Relaxed surfaces of Mg3MnCo4Ni (Imma)

Miller indices refer to the conventional cell with roughly a = 4.9 Å, b = 14.6 Å, c = 6.9 Å. A slab's termination, or an adsorbate's site, needn't be the most stable one. Unless it was free, the lattice is the bulk crystal's, which may come from another functional.

A (010) slab (8 Co, 6 Mg, 2 Mn and 2 Ni atoms, net moment 20.6 μB), relaxed in RPBE with the first 10 atoms held:
18
Lattice="4.9502 0 0 0 6.9689 0 0 0 20.4334" pbc="T T F"
Mg 2.475 0.829 5.994
Mg 0 2.656 5.994
Co 1.238 5.227 6.009
Co 3.713 5.227 6.009
Co 2.475 3.543 7.089
Co 0 6.91 7.089
Ni 1.238 1.742 8.332
Ni 3.713 1.742 8.332
Mg 0 4.335 8.332
Mg 2.475 6.119 8.332
Co 0 0.029 9.581
Co 2.475 3.455 9.581
Co 1.238 5.227 10.649
Co 3.713 5.227 10.649
Mg 2.475 0.836 10.73
Mg 0 2.649 10.73
Mn 2.475 3.695 12.108
Mn 0 6.759 12.108

A (010) slab (8 Co, 6 Mg, 2 Mn and 2 Ni atoms, net moment 20.6 μB), relaxed in RPBE with the first 8 atoms held:
18
Lattice="4.9502 0 0 0 6.9689 0 0 0 20.4334" pbc="T T F"
Mn 2.475 3.677 5.848
Mn 0 6.776 5.848
Mg 2.475 0.838 7.23
Mg 0 2.646 7.23
Co 1.238 5.227 7.284
Co 3.713 5.227 7.284
Co 2.475 3.514 8.406
Co 0 6.94 8.406
Ni 1.238 1.742 9.632
Ni 3.713 1.742 9.632
Mg 0 4.343 9.62
Mg 2.475 6.11 9.62
Co 2.475 3.544 10.855
Co 0 6.91 10.855
Co 1.238 5.227 11.939
Co 3.713 5.227 11.939
Mg 2.475 0.825 11.96
Mg 0 2.66 11.96

A (010) slab with N added as an adsorbate (8 Co, 6 Mg, 2 Mn, 1 N and 2 Ni atoms, net moment 18.1 μB), relaxed in RPBE with the first 8 atoms held:
19
Lattice="4.9502 0 0 0 6.9689 0 0 0 20.4334" pbc="T T F"
Mn 2.475 3.677 5.848
Mn 0 6.776 5.848
Mg 2.475 0.838 7.23
Mg 0 2.646 7.23
Co 1.238 5.227 7.284
Co 3.713 5.227 7.284
Co 2.475 3.514 8.406
Co 0 6.94 8.406
Ni 1.245 1.753 9.604
Ni 3.705 1.753 9.604
Mg 2.475 6.082 9.647
Mg 0 4.38 9.657
Co 0 0.05 10.844
Co 2.475 3.423 10.895
Mg 2.475 0.774 11.942
Mg 0 2.68 11.916
Co 1.175 5.293 12.016
Co 3.776 5.293 12.016
N 2.475 4.18 12.497

A (010) slab with N added as an adsorbate (8 Co, 6 Mg, 2 Mn, 1 N and 2 Ni atoms, net moment 19.3 μB), relaxed in RPBE with the first 8 atoms held:
19
Lattice="4.9502 0 0 0 6.9689 0 0 0 20.4334" pbc="T T F"
Mn 2.475 3.677 5.848
Mn 0 6.776 5.848
Mg 2.475 0.838 7.23
Mg 0 2.646 7.23
Co 1.238 5.227 7.284
Co 3.713 5.227 7.284
Co 2.475 3.514 8.406
Co 0 6.94 8.406
Mg 0 4.354 9.646
Mg 2.475 6.097 9.615
Ni 1.236 1.744 9.657
Ni 3.714 1.744 9.657
Co 2.475 3.547 10.793
Co 0 6.934 10.835
Mg 2.475 0.726 11.928
Mg 0 2.599 12
Co 1.25 5.171 12.011
Co 3.699 5.17 12.01
N 0 4.473 12.988
